Relaxed surfaces of CaTi2N3 (P-3m1)

Miller indices refer to the conventional cell with roughly a = 3.1 Å, c = 8.0 Å. A slab's termination, or an adsorbate's site, needn't be the most stable one. Unless it was free, the lattice is the bulk crystal's, which may come from another functional.

A (01-12) slab (5 Ca, 15 N and 10 Ti atoms), relaxed in r2SCAN:
30
Lattice="3.0697 0 0 0 9.5281 0 0 0 24.1786" pbc="T T F"
N 1.535 1.905 7.54
Ca 0 9.45 7.465
Ti 0 3.205 7.799
N 1.535 4.78 7.762
N 1.535 7.618 7.784
Ti 0 6.255 7.938
N 0 3.286 9.726
Ca 1.535 1.407 9.876
Ti 1.535 4.728 9.918
N 0 6.238 9.893
Ti 1.535 7.805 9.95
N 0 9.156 9.962
N 1.535 4.791 11.943
Ti 0 6.233 12.031
Ca 0 2.967 12.089
N 1.535 7.731 12.089
Ti 0 9.229 12.147
N 1.535 1.143 12.236
N 0 6.305 14.216
Ti 1.535 7.657 14.229
Ti 1.535 1.206 14.261
Ca 1.535 4.527 14.302
N 0 9.224 14.285
N 0 2.648 14.453
Ti 0 9.207 16.24
N 1.535 1.154 16.416
Ti 0 2.728 16.38
N 1.535 7.844 16.395
N 1.535 4.028 16.638
Ca 0 6.012 16.713

A (01-11) slab (10 Ca, 30 N and 20 Ti atoms), relaxed in r2SCAN:
60
Lattice="6.1394 0 0 -1.5349 8.3416 0 0 0 27.6191" pbc="T T F"
Ca 0.012 0.517 7.099
N 4.664 2.04 7.837
N 1.48 2.059 7.828
Ti 3.084 3.07 8.423
Ti -0.003 3.189 8.507
N 4.596 4.612 8.877
N 1.535 4.659 8.868
N 4.612 7.364 9.269
Ti 3.059 5.945 9.402
Ti 0.009 5.993 9.414
N 1.53 7.268 9.694
Ca 1.559 0.738 9.85
Ca 4.582 0.72 9.846
N 3.068 2.606 10.31
N 0.005 2.625 10.353
Ti 1.542 3.947 10.933
Ti 4.598 3.958 10.933
N -0.012 5.431 11.296
N 3.079 5.419 11.293
Ti 1.539 6.9 11.796
Ti 4.6 6.89 11.872
N -0.009 8.215 12.172
N 3.079 8.213 12.159
Ca 3.072 1.648 12.526
Ca -0.002 1.653 12.528
N 1.534 3.483 12.878
N 4.604 3.475 12.88
Ti -0.002 4.84 13.376
Ti 3.071 4.843 13.358
N 1.532 6.287 13.801
N 4.607 6.29 13.818
Ti 0.002 7.738 14.243
Ti 3.068 7.735 14.262
N 0.001 0.753 14.741
N 3.07 0.762 14.739
Ca 1.537 2.583 15.091
Ca 4.602 2.588 15.093
N 0.009 4.362 15.447
N 3.06 4.365 15.46
Ti 1.54 5.687 15.747
Ti 4.601 5.678 15.823
N 0.012 7.147 16.323
N 3.06 7.159 16.326
Ti -0.007 0.289 16.687
Ti 3.076 0.278 16.686
N 1.53 1.611 17.266
N 4.606 1.63 17.309
Ca -0.024 3.499 17.769
Ca 3.092 3.517 17.773
N 4.61 5.31 17.925
Ti -0.009 6.585 18.205
Ti 3.08 6.633 18.217
N 1.527 5.214 18.35
N 1.543 7.965 18.742
N 4.604 7.919 18.751
Ti 1.538 1.047 19.112
Ti 4.59 1.167 19.196
N 0.055 2.177 19.791
N 3.01 2.196 19.782
Ca 1.522 3.719 20.52

A (01-13) slab (12 Ca, 36 N and 24 Ti atoms), relaxed in r2SCAN:
72
Lattice="6.1394 0 0 -1.5349 11.2304 0 0 0 26.2499" pbc="T T F"
Ca 4.606 10.709 7.298
N -0.033 9.282 8.08
N 3.107 9.278 8.065
Ti 1.54 8.129 8.404
Ti 4.606 7.95 8.476
N -0.006 6.555 8.55
N 3.076 6.564 8.562
N 0.002 3.743 8.9
N 3.07 3.75 8.894
Ti 4.61 5.04 8.901
Ti 1.532 5.089 8.885
Ca 1.555 1.881 9.185
Ca 4.585 1.858 9.205
N 0.006 0.105 9.695
N 3.065 0.114 9.896
Ti 0.029 10.017 10.019
Ti 3.047 9.991 10.025
N 1.536 8.453 10.342
N 4.603 8.427 10.364
Ti 0.015 6.965 10.676
Ti 3.058 6.952 10.681
N 1.536 5.521 10.767
N 4.605 5.506 10.78
Ca -0.001 3.692 11.279
Ca 3.071 3.702 11.28
N 1.536 1.972 11.725
N 4.604 1.962 11.701
Ti -0.006 0.597 11.919
Ti 3.074 0.628 11.919
N -0.01 10.342 12.177
N 3.081 10.345 12.182
Ti 1.537 8.878 12.418
Ti 4.608 8.856 12.45
N -0.005 7.44 12.635
N 3.075 7.438 12.629
Ca 1.53 5.665 13.127
Ca 4.609 5.662 13.123
N 0.005 3.887 13.615
N 3.064 3.889 13.621
Ti 4.603 2.45 13.832
Ti 1.531 2.471 13.8
N 0.01 0.985 14.073
N 3.058 0.982 14.068
Ti 0.006 10.73 14.331
Ti 3.065 10.699 14.331
N 1.535 9.365 14.549
N 4.603 9.356 14.525
Ca 0.001 7.636 14.971
Ca 3.069 7.625 14.97
N 1.535 5.822 15.47
N 4.603 5.806 15.483
Ti -0.015 4.362 15.574
Ti 3.081 4.376 15.569
N 1.536 2.901 15.886
N 4.604 2.875 15.908
Ti -0.029 1.31 16.231
Ti 3.093 1.336 16.225
N 3.074 11.214 16.354
N -0.006 11.222 16.555
Ca 1.554 9.469 17.045
Ca 4.585 9.447 17.065
Ti 1.53 6.288 17.349
Ti 4.607 6.239 17.365
N -0.002 7.585 17.35
N 3.069 7.577 17.356
N 0.006 4.772 17.7
N 3.064 4.763 17.688
Ti 4.599 3.199 17.846
Ti 1.534 3.377 17.774
N 0.033 2.045 18.17
N 3.033 2.049 18.185
Ca 1.534 0.619 18.952
